Relaxed structures from a DFT study of these cases:
- the reaction BuNH2 → C4H10N* + H* (by N-H scission; BuNH2 = butylamine) on bare Ru(0001)
- the reaction BuNH2 → C4H10N* + H* (by C-H scission; BuNH2 = butylamine) on bare Ru(0001)
- butylamine adsorbed on bare Ru(0001)

They can include metastable forms and reference structures, such as a clean host or a free molecule. Learned potentials proposed many of the starting structures, and made any amorphous part.

A slab (C4H11NRu64), relaxed in r2SCAN+rVV10 with the first 32 atoms held:
80
Lattice="10.788 0 0 -5.394 9.3427 0 0 0 27.5" pbc="T T F"
Ru 0 1.557 6
Ru 2.697 1.557 6
Ru 5.394 1.557 6
Ru 8.091 1.557 6
Ru -1.348 3.893 6
Ru 1.348 3.893 6
Ru 4.045 3.893 6
Ru 6.743 3.893 6
Ru -2.697 6.228 6
Ru 0 6.228 6
Ru 2.697 6.228 6
Ru 5.394 6.228 6
Ru -4.045 8.564 6
Ru -1.348 8.564 6
Ru 1.348 8.564 6
Ru 4.045 8.564 6
Ru 1.348 0.779 8.126
Ru 4.045 0.779 8.126
Ru 6.743 0.779 8.126
Ru 9.44 0.779 8.126
Ru 0 3.114 8.126
Ru 2.697 3.114 8.126
Ru 5.394 3.114 8.126
Ru 8.091 3.114 8.126
Ru -1.348 5.45 8.126
Ru 1.348 5.45 8.126
Ru 4.045 5.45 8.126
Ru 6.743 5.45 8.126
Ru -2.697 7.786 8.126
Ru 0 7.786 8.126
Ru 2.697 7.786 8.126
Ru 5.394 7.786 8.126
Ru 1.348 3.891 10.246
Ru 6.738 3.894 10.249
Ru 4.045 8.566 10.243
Ru 0 1.558 10.257
Ru 2.694 1.559 10.255
Ru 5.394 1.56 10.257
Ru 8.088 1.557 10.256
Ru -1.349 3.895 10.254
Ru 4.042 3.894 10.254
Ru -2.699 6.233 10.258
Ru -0.001 6.232 10.255
Ru 2.694 6.231 10.252
Ru 5.39 6.23 10.254
Ru -4.045 8.567 10.255
Ru -1.351 8.564 10.25
Ru 1.345 8.564 10.252
Ru 4.064 0.785 12.303
Ru 6.749 0.781 12.302
Ru 9.405 0.782 12.292
Ru -0.018 3.142 12.293
Ru 2.699 3.142 12.295
Ru 5.395 3.122 12.3
Ru 8.089 3.111 12.303
Ru 1.345 5.443 12.304
Ru -1.349 5.453 12.305
Ru 4.04 5.454 12.306
Ru 6.735 5.456 12.302
Ru -2.695 7.756 12.3
Ru 0 7.782 12.306
Ru 2.703 7.793 12.306
Ru 5.378 7.762 12.293
Ru 1.344 0.785 12.367
H 4.058 0.789 14.472
N 1.206 0.784 14.568
H 0.311 1.248 14.713
H -4.329 9.155 14.838
H -2.501 8.003 14.927
H 0.003 8.005 14.994
H 2.373 2.436 15.091
C 3.536 0.655 15.447
C 2.226 1.409 15.443
C -1.963 8.511 15.747
C -0.6 7.858 15.9
H -0.684 6.782 16.062
H 4.204 1.142 16.166
H 1.831 1.455 16.465
H -0.044 8.295 16.733
H -2.565 8.356 16.652

A slab (C4H11NRu64), relaxed in r2SCAN+rVV10 with the first 32 atoms held:
80
Lattice="10.788 0 0 -5.394 9.3427 0 0 0 27.5" pbc="T T F"
Ru 0 1.557 6
Ru 2.697 1.557 6
Ru 5.394 1.557 6
Ru 8.091 1.557 6
Ru -1.348 3.893 6
Ru 1.348 3.893 6
Ru 4.045 3.893 6
Ru 6.743 3.893 6
Ru -2.697 6.228 6
Ru 0 6.228 6
Ru 2.697 6.228 6
Ru 5.394 6.228 6
Ru -4.045 8.564 6
Ru -1.348 8.564 6
Ru 1.348 8.564 6
Ru 4.045 8.564 6
Ru 1.348 0.779 8.126
Ru 4.045 0.779 8.126
Ru 6.743 0.779 8.126
Ru 9.44 0.779 8.126
Ru 0 3.114 8.126
Ru 2.697 3.114 8.126
Ru 5.394 3.114 8.126
Ru 8.091 3.114 8.126
Ru -1.348 5.45 8.126
Ru 1.348 5.45 8.126
Ru 4.045 5.45 8.126
Ru 6.743 5.45 8.126
Ru -2.697 7.786 8.126
Ru 0 7.786 8.126
Ru 2.697 7.786 8.126
Ru 5.394 7.786 8.126
Ru 5.392 1.557 10.244
Ru -2.701 6.232 10.247
Ru 2.693 6.23 10.246
Ru -0.002 1.562 10.25
Ru 2.696 1.557 10.256
Ru 8.089 1.56 10.258
Ru -1.351 3.891 10.258
Ru 1.347 3.895 10.255
Ru 4.045 3.894 10.253
Ru 6.739 3.895 10.251
Ru 0 6.23 10.253
Ru 5.393 6.227 10.254
Ru -4.044 8.564 10.257
Ru -1.35 8.565 10.255
Ru 1.345 8.564 10.257
Ru 4.043 8.565 10.254
Ru 1.35 0.78 12.304
Ru 4.03 0.8 12.298
Ru 6.752 0.803 12.295
Ru 9.433 0.778 12.303
Ru 0.001 3.112 12.302
Ru 2.698 3.114 12.305
Ru 5.392 3.108 12.307
Ru 8.08 3.107 12.307
Ru -1.364 5.434 12.302
Ru 1.364 5.431 12.295
Ru 4.039 5.455 12.304
Ru 6.732 5.456 12.301
Ru -2.733 7.8 12.295
Ru 2.723 7.794 12.293
Ru 5.393 7.781 12.306
Ru 0.002 7.784 12.366
H -1.477 5.634 14.417
N 0.071 7.78 14.577
H 1.058 5.945 14.799
H 0.836 8.423 14.766
H -0.778 8.242 14.898
H 8.195 3.461 15.126
H -0.104 3.769 15.254
C 0.276 6.515 15.323
C -0.994 5.705 15.422
C -0.773 4.297 15.947
H -1.739 6.237 16.027
C 8.712 3.528 16.092
H 0.655 6.734 16.329
H 8.887 2.51 16.441
H 8.033 4.021 16.792
H -0.249 4.343 16.909

A slab (C4H11NRu64), relaxed in r2SCAN+rVV10 with the first 32 atoms held:
80
Lattice="10.788 0 0 -5.394 9.3427 0 0 0 27.5" pbc="T T F"
Ru 0 1.557 6
Ru 2.697 1.557 6
Ru 5.394 1.557 6
Ru 8.091 1.557 6
Ru -1.348 3.893 6
Ru 1.348 3.893 6
Ru 4.045 3.893 6
Ru 6.743 3.893 6
Ru -2.697 6.228 6
Ru 0 6.228 6
Ru 2.697 6.228 6
Ru 5.394 6.228 6
Ru -4.045 8.564 6
Ru -1.348 8.564 6
Ru 1.348 8.564 6
Ru 4.045 8.564 6
Ru 1.348 0.779 8.126
Ru 4.045 0.779 8.126
Ru 6.743 0.779 8.126
Ru 9.44 0.779 8.126
Ru 0 3.114 8.126
Ru 2.697 3.114 8.126
Ru 5.394 3.114 8.126
Ru 8.091 3.114 8.126
Ru -1.348 5.45 8.126
Ru 1.348 5.45 8.126
Ru 4.045 5.45 8.126
Ru 6.743 5.45 8.126
Ru -2.697 7.786 8.126
Ru 0 7.786 8.126
Ru 2.697 7.786 8.126
Ru 5.394 7.786 8.126
Ru 1.346 3.893 10.245
Ru 6.741 3.896 10.249
Ru -1.351 8.566 10.248
Ru 4.046 8.566 10.247
Ru -0.003 1.559 10.255
Ru 2.694 1.558 10.255
Ru 5.391 1.557 10.255
Ru 8.09 1.557 10.255
Ru -1.349 3.894 10.256
Ru 4.043 3.895 10.255
Ru -2.699 6.23 10.257
Ru 0 6.23 10.253
Ru 2.694 6.229 10.253
Ru 5.391 6.229 10.255
Ru -4.048 8.565 10.251
Ru 1.346 8.564 10.254
Ru 4.072 0.788 12.295
Ru 6.739 0.776 12.306
Ru 9.41 0.782 12.296
Ru -0.017 3.138 12.297
Ru 2.71 3.138 12.296
Ru 5.385 3.114 12.303
Ru 8.093 3.115 12.303
Ru 1.344 5.443 12.308
Ru -1.347 5.45 12.306
Ru 4.04 5.452 12.306
Ru 6.739 5.452 12.302
Ru -2.685 7.767 12.296
Ru -0.007 7.791 12.306
Ru 2.7 7.792 12.305
Ru 5.373 7.768 12.294
Ru 1.345 0.777 12.362
N 1.366 0.76 14.554
H 2.094 1.42 14.821
H -2.898 8.368 14.819
H 0.482 1.169 14.85
H -4.639 8.15 14.966
C -3.811 8.813 15.241
C -3.686 8.93 16.749
H 2.505 0.298 16.996
H -2.437 7.199 16.977
H 6.636 6.858 17.085
H -4.616 9.336 17.166
C -3.381 7.577 17.384
C -3.3 7.647 18.902
H -2.528 8.35 19.223
H -3.062 6.673 19.333
H -4.25 7.977 19.33

A slab (C4H11NRu64), relaxed in r2SCAN+rVV10 with the first 32 atoms held:
80
Lattice="10.788 0 0 -5.394 9.3427 0 0 0 27.5" pbc="T T F"
Ru 0 1.557 6
Ru 2.697 1.557 6
Ru 5.394 1.557 6
Ru 8.091 1.557 6
Ru -1.348 3.893 6
Ru 1.348 3.893 6
Ru 4.045 3.893 6
Ru 6.743 3.893 6
Ru -2.697 6.228 6
Ru 0 6.228 6
Ru 2.697 6.228 6
Ru 5.394 6.228 6
Ru -4.045 8.564 6
Ru -1.348 8.564 6
Ru 1.348 8.564 6
Ru 4.045 8.564 6
Ru 1.348 0.779 8.126
Ru 4.045 0.779 8.126
Ru 6.743 0.779 8.126
Ru 9.44 0.779 8.126
Ru 0 3.114 8.126
Ru 2.697 3.114 8.126
Ru 5.394 3.114 8.126
Ru 8.091 3.114 8.126
Ru -1.348 5.45 8.126
Ru 1.348 5.45 8.126
Ru 4.045 5.45 8.126
Ru 6.743 5.45 8.126
Ru -2.697 7.786 8.126
Ru 0 7.786 8.126
Ru 2.697 7.786 8.126
Ru 5.394 7.786 8.126
Ru 2.694 1.559 10.246
Ru 8.09 1.559 10.247
Ru -0.003 6.232 10.245
Ru 5.392 6.23 10.249
Ru -0.002 1.558 10.254
Ru 5.392 1.557 10.255
Ru -1.351 3.893 10.253
Ru 1.346 3.891 10.252
Ru 4.043 3.894 10.254
Ru 6.742 3.894 10.255
Ru -2.698 6.23 10.259
Ru 2.695 6.231 10.261
Ru -4.047 8.566 10.255
Ru -1.348 8.566 10.253
Ru 1.345 8.566 10.252
Ru 4.042 8.566 10.256
Ru 1.356 0.759 12.296
Ru 4.034 0.784 12.307
Ru 6.748 0.784 12.308
Ru 9.425 0.76 12.298
Ru 2.724 3.115 12.293
Ru 5.391 3.114 12.306
Ru 8.061 3.117 12.297
Ru 4.041 5.449 12.304
Ru 6.741 5.449 12.304
Ru -1.378 5.475 12.293
Ru 1.368 5.471 12.295
Ru -2.697 7.793 12.306
Ru -0.005 7.79 12.304
Ru 2.693 7.794 12.307
Ru 5.39 7.792 12.304
Ru -0.003 3.12 12.358
N 0.049 3.203 14.549
H 0.969 5.068 14.663
H 0.857 2.647 14.825
H -0.775 2.712 14.89
H -0.783 5.09 14.878
C 0.131 4.547 15.153
H 1.126 7.122 15.557
C 1.34 6.905 16.607
C 0.333 4.554 16.658
H 2.343 6.469 16.653
H 1.294 4.08 16.891
H -0.448 3.948 17.131
H -0.7 6.393 17.078
H 1.366 7.861 17.131
C 0.302 5.974 17.225
H 0.455 5.916 18.306

A slab (C4H11NRu64), relaxed in r2SCAN+rVV10 with the first 32 atoms held:
80
Lattice="10.788 0 0 -5.394 9.3427 0 0 0 27.5" pbc="T T F"
Ru 0 1.557 6
Ru 2.697 1.557 6
Ru 5.394 1.557 6
Ru 8.091 1.557 6
Ru -1.348 3.893 6
Ru 1.348 3.893 6
Ru 4.045 3.893 6
Ru 6.743 3.893 6
Ru -2.697 6.228 6
Ru 0 6.228 6
Ru 2.697 6.228 6
Ru 5.394 6.228 6
Ru -4.045 8.564 6
Ru -1.348 8.564 6
Ru 1.348 8.564 6
Ru 4.045 8.564 6
Ru 1.348 0.779 8.126
Ru 4.045 0.779 8.126
Ru 6.743 0.779 8.126
Ru 9.44 0.779 8.126
Ru 0 3.114 8.126
Ru 2.697 3.114 8.126
Ru 5.394 3.114 8.126
Ru 8.091 3.114 8.126
Ru -1.348 5.45 8.126
Ru 1.348 5.45 8.126
Ru 4.045 5.45 8.126
Ru 6.743 5.45 8.126
Ru -2.697 7.786 8.126
Ru 0 7.786 8.126
Ru 2.697 7.786 8.126
Ru 5.394 7.786 8.126
Ru 1.346 3.895 10.245
Ru 6.742 3.895 10.246
Ru -1.348 8.566 10.247
Ru 4.046 8.564 10.25
Ru -0.001 1.559 10.257
Ru 2.695 1.558 10.252
Ru 5.389 1.559 10.254
Ru 8.088 1.558 10.255
Ru -1.35 3.897 10.258
Ru 4.042 3.893 10.253
Ru -2.699 6.229 10.253
Ru -0.004 6.228 10.255
Ru 2.694 6.229 10.255
Ru 5.392 6.229 10.255
Ru -4.05 8.567 10.257
Ru 1.344 8.565 10.257
Ru 1.342 0.793 12.307
Ru 4.049 0.784 12.301
Ru 6.734 0.782 12.307
Ru 9.435 0.786 12.303
Ru 0.01 3.094 12.296
Ru 2.687 3.12 12.309
Ru 5.395 3.118 12.304
Ru 8.079 3.088 12.294
Ru 4.037 5.449 12.305
Ru 6.713 5.445 12.294
Ru 1.369 5.452 12.298
Ru -2.708 7.808 12.3
Ru 0.023 7.809 12.294
Ru 2.69 7.784 12.303
Ru 5.384 7.785 12.302
Ru -1.36 5.452 12.368
H -2.514 7.792 14.429
N -1.41 5.405 14.581
H -1.208 4.426 14.774
H 7.294 5.411 14.78
H -0.603 5.934 14.905
H 1.484 0.452 15.049
H 5.936 7.452 15.14
C -2.627 5.826 15.316
C -2.737 7.329 15.42
C -4.109 7.802 15.872
C -4.186 9.315 15.997
H -1.95 7.726 16.073
H 0.197 0.301 16.245
H -2.628 5.383 16.319
H 1.892 0.347 16.763
H 6.42 7.325 16.824

A slab (C4H11NRu64), relaxed in r2SCAN+rVV10 with the first 32 atoms held:
80
Lattice="10.788 0 0 -5.394 9.3427 0 0 0 27.5" pbc="T T F"
Ru 0 1.557 6
Ru 2.697 1.557 6
Ru 5.394 1.557 6
Ru 8.091 1.557 6
Ru -1.348 3.893 6
Ru 1.348 3.893 6
Ru 4.045 3.893 6
Ru 6.743 3.893 6
Ru -2.697 6.228 6
Ru 0 6.228 6
Ru 2.697 6.228 6
Ru 5.394 6.228 6
Ru -4.045 8.564 6
Ru -1.348 8.564 6
Ru 1.348 8.564 6
Ru 4.045 8.564 6
Ru 1.348 0.779 8.126
Ru 4.045 0.779 8.126
Ru 6.743 0.779 8.126
Ru 9.44 0.779 8.126
Ru 0 3.114 8.126
Ru 2.697 3.114 8.126
Ru 5.394 3.114 8.126
Ru 8.091 3.114 8.126
Ru -1.348 5.45 8.126
Ru 1.348 5.45 8.126
Ru 4.045 5.45 8.126
Ru 6.743 5.45 8.126
Ru -2.697 7.786 8.126
Ru 0 7.786 8.126
Ru 2.697 7.786 8.126
Ru 5.394 7.786 8.126
Ru -1.351 3.897 10.249
Ru 4.044 3.893 10.246
Ru -4.048 8.566 10.247
Ru 1.345 8.566 10.248
Ru -0.002 1.557 10.256
Ru 2.696 1.559 10.254
Ru 5.392 1.559 10.255
Ru 8.088 1.557 10.255
Ru 1.348 3.893 10.254
Ru 6.74 3.895 10.258
Ru -2.701 6.229 10.259
Ru -0.003 6.23 10.254
Ru 2.697 6.229 10.254
Ru 5.391 6.23 10.252
Ru -1.347 8.566 10.25
Ru 4.045 8.564 10.254
Ru 1.31 0.792 12.291
Ru 6.762 0.781 12.297
Ru 9.436 0.775 12.308
Ru 0.003 3.114 12.303
Ru 2.679 3.138 12.296
Ru 5.403 3.136 12.298
Ru 8.083 3.116 12.305
Ru 4.043 5.443 12.308
Ru 6.733 5.447 12.307
Ru -1.351 5.45 12.302
Ru 1.347 5.453 12.306
Ru -2.709 7.768 12.297
Ru 0.02 7.766 12.293
Ru 2.688 7.791 12.306
Ru 5.393 7.792 12.305
Ru 4.042 0.775 12.361
N 3.932 0.722 14.552
H -2.702 8.386 14.573
H 3.263 1.451 14.791
H 4.833 1.023 14.916
H -1.038 8.086 15.086
C -1.871 8.789 15.179
H -3.693 6.627 15.47
H 5.995 7.688 16.346
C -3.973 6.974 16.468
H 2.231 0.31 16.65
C -2.335 8.933 16.617
H 6.427 6.11 17.009
H 3.872 0.009 17.22
H -1.954 6.903 17.227
C -2.797 7.601 17.211
H -3.073 7.772 18.255

A slab (C4H11NRu64), relaxed in r2SCAN+rVV10 with the first 32 atoms held:
80
Lattice="10.788 0 0 -5.394 9.3427 0 0 0 27.5" pbc="T T F"
Ru 0 1.557 6
Ru 2.697 1.557 6
Ru 5.394 1.557 6
Ru 8.091 1.557 6
Ru -1.348 3.893 6
Ru 1.348 3.893 6
Ru 4.045 3.893 6
Ru 6.743 3.893 6
Ru -2.697 6.228 6
Ru 0 6.228 6
Ru 2.697 6.228 6
Ru 5.394 6.228 6
Ru -4.045 8.564 6
Ru -1.348 8.564 6
Ru 1.348 8.564 6
Ru 4.045 8.564 6
Ru 1.348 0.779 8.126
Ru 4.045 0.779 8.126
Ru 6.743 0.779 8.126
Ru 9.44 0.779 8.126
Ru 0 3.114 8.126
Ru 2.697 3.114 8.126
Ru 5.394 3.114 8.126
Ru 8.091 3.114 8.126
Ru -1.348 5.45 8.126
Ru 1.348 5.45 8.126
Ru 4.045 5.45 8.126
Ru 6.743 5.45 8.126
Ru -2.697 7.786 8.126
Ru 0 7.786 8.126
Ru 2.697 7.786 8.126
Ru 5.394 7.786 8.126
Ru 5.388 1.557 10.245
Ru -1.359 3.89 10.248
Ru 1.35 3.904 10.245
Ru 4.046 3.892 10.244
Ru 0.008 6.233 10.246
Ru 2.692 6.233 10.235
Ru -4.045 8.571 10.249
Ru 1.342 8.565 10.248
Ru -0.01 1.556 10.256
Ru 2.694 1.555 10.252
Ru 8.089 1.56 10.251
Ru 6.74 3.892 10.253
Ru -2.712 6.232 10.256
Ru 5.39 6.228 10.261
Ru -1.352 8.565 10.258
Ru 4.037 8.568 10.263
Ru 1.334 0.746 12.289
Ru 4.051 0.753 12.295
Ru 6.733 0.791 12.307
Ru 9.421 0.774 12.305
Ru 0.002 3.126 12.32
Ru 2.718 3.113 12.334
Ru 5.424 3.116 12.29
Ru 8.058 3.099 12.297
Ru 1.284 5.405 12.346
Ru 6.719 5.441 12.302
Ru -1.386 5.473 12.291
Ru 4.054 5.455 12.308
Ru -2.718 7.806 12.296
Ru 0 7.81 12.302
Ru 2.68 7.794 12.316
Ru 5.405 7.799 12.326
H 4.045 7.001 13.39
H 0.101 3.508 14.176
C 0.605 4.559 14.225
H -1.384 5.496 14.382
N 2.614 3.155 14.518
H 0.396 7.343 14.649
H 2.196 2.262 14.772
H 3.564 3.151 14.878
C -0.449 5.367 14.989
C 1.831 4.271 15.092
H 2.481 5.147 15.132
C -0.001 6.733 15.477
H -0.813 4.773 15.842
H -0.834 7.279 15.923
H 1.532 4.02 16.122
H 0.798 6.654 16.218

A slab (C4H11NRu64), relaxed in r2SCAN+rVV10 with the first 32 atoms held:
80
Lattice="10.788 0 0 -5.394 9.3427 0 0 0 27.5" pbc="T T F"
Ru 0 1.557 6
Ru 2.697 1.557 6
Ru 5.394 1.557 6
Ru 8.091 1.557 6
Ru -1.348 3.893 6
Ru 1.348 3.893 6
Ru 4.045 3.893 6
Ru 6.743 3.893 6
Ru -2.697 6.228 6
Ru 0 6.228 6
Ru 2.697 6.228 6
Ru 5.394 6.228 6
Ru -4.045 8.564 6
Ru -1.348 8.564 6
Ru 1.348 8.564 6
Ru 4.045 8.564 6
Ru 1.348 0.779 8.126
Ru 4.045 0.779 8.126
Ru 6.743 0.779 8.126
Ru 9.44 0.779 8.126
Ru 0 3.114 8.126
Ru 2.697 3.114 8.126
Ru 5.394 3.114 8.126
Ru 8.091 3.114 8.126
Ru -1.348 5.45 8.126
Ru 1.348 5.45 8.126
Ru 4.045 5.45 8.126
Ru 6.743 5.45 8.126
Ru -2.697 7.786 8.126
Ru 0 7.786 8.126
Ru 2.697 7.786 8.126
Ru 5.394 7.786 8.126
Ru -1.35 3.897 10.249
Ru 4.046 3.895 10.246
Ru -2.689 6.221 10.244
Ru 2.696 6.232 10.249
Ru -4.043 8.57 10.239
Ru -1.352 8.558 10.242
Ru 0.001 1.568 10.254
Ru 2.685 1.567 10.257
Ru 5.406 1.568 10.256
Ru 8.09 1.555 10.254
Ru 1.348 3.891 10.259
Ru 6.737 3.895 10.256
Ru -0.004 6.232 10.252
Ru 5.396 6.229 10.254
Ru 1.343 8.567 10.252
Ru 4.046 8.571 10.251
Ru 4.089 0.808 12.282
Ru 6.765 0.785 12.299
Ru 9.423 0.774 12.3
Ru -0.017 3.137 12.323
Ru 5.405 3.134 12.303
Ru 8.086 3.115 12.302
Ru 2.704 3.156 12.32
Ru -1.34 5.44 12.298
Ru 4.038 5.449 12.301
Ru 6.743 5.447 12.298
Ru 1.349 5.466 12.305
Ru -2.724 7.825 12.332
Ru 0.01 7.783 12.302
Ru 2.689 7.788 12.3
Ru 5.341 7.768 12.282
Ru 1.38 0.723 12.421
H 1.341 2.321 13.378
N -3.237 8.918 14.037
H 3.813 0.845 14.424
H -0.663 7.961 14.646
H -3.967 8.468 14.582
C 3.192 0.077 14.948
H -2.703 6.732 15.422
C -1.277 8.338 15.488
H -0.462 5.694 15.633
H 2.711 0.633 15.763
C -1.979 7.151 16.131
H -0.573 8.799 16.189
C -0.989 6.061 16.519
H -1.492 5.21 16.981
H -2.546 7.485 17.008
H -0.239 6.435 17.219

A slab (C4H11NRu64), relaxed in r2SCAN+rVV10 with the first 32 atoms held:
80
Lattice="10.788 0 0 -5.394 9.3427 0 0 0 27.5" pbc="T T F"
Ru 0 1.557 6
Ru 2.697 1.557 6
Ru 5.394 1.557 6
Ru 8.091 1.557 6
Ru -1.348 3.893 6
Ru 1.349 3.893 6
Ru 4.046 3.893 6
Ru 6.743 3.893 6
Ru -2.697 6.229 6
Ru 0 6.229 6
Ru 2.697 6.229 6
Ru 5.394 6.229 6
Ru -4.045 8.564 6
Ru -1.348 8.564 6
Ru 1.349 8.564 6
Ru 4.046 8.564 6
Ru 1.349 0.779 8.126
Ru 4.045 0.779 8.126
Ru 6.743 0.779 8.126
Ru 9.44 0.779 8.126
Ru 0 3.114 8.126
Ru 2.697 3.114 8.126
Ru 5.394 3.114 8.126
Ru 8.091 3.114 8.126
Ru -1.348 5.45 8.126
Ru 1.349 5.45 8.126
Ru 4.046 5.45 8.126
Ru 6.743 5.45 8.126
Ru -2.697 7.786 8.126
Ru 0 7.786 8.126
Ru 2.697 7.786 8.126
Ru 5.394 7.786 8.126
Ru -1.35 3.893 10.249
Ru 4.042 3.893 10.244
Ru -4.045 8.565 10.249
Ru 1.344 8.564 10.247
Ru -0.003 1.56 10.258
Ru 2.696 1.56 10.254
Ru 5.393 1.56 10.252
Ru 8.088 1.56 10.254
Ru 1.345 3.896 10.256
Ru 6.742 3.893 10.252
Ru -2.701 6.231 10.258
Ru -0.002 6.232 10.255
Ru 2.692 6.229 10.257
Ru 5.393 6.229 10.256
Ru -1.349 8.564 10.254
Ru 4.043 8.568 10.255
Ru 1.348 0.785 12.303
Ru 4.045 0.783 12.306
Ru 6.738 0.771 12.305
Ru 9.434 0.779 12.304
Ru -0.006 3.086 12.3
Ru 2.707 3.091 12.293
Ru 5.382 3.122 12.307
Ru 8.082 3.11 12.306
Ru -1.374 5.458 12.305
Ru 4.073 5.453 12.292
Ru 6.728 5.452 12.302
Ru -2.702 7.794 12.301
Ru -0.011 7.815 12.296
Ru 2.71 7.813 12.294
Ru 5.387 7.784 12.303
Ru 1.346 5.457 12.368
H -1.369 5.406 14.46
N 1.489 5.456 14.57
H 2.363 5.958 14.713
H -0.149 3.289 14.849
H 1.674 4.491 14.835
H 8.123 3.255 14.9
H 0.278 7.064 15.127
C -0.845 5.25 15.432
C 0.449 6.034 15.455
C -0.708 3.757 15.681
C 8.731 3.068 15.798
H 8.835 1.987 15.898
H -1.525 5.697 16.164
H 0.836 6.064 16.481
H -0.11 3.581 16.585
H 8.164 3.448 16.652
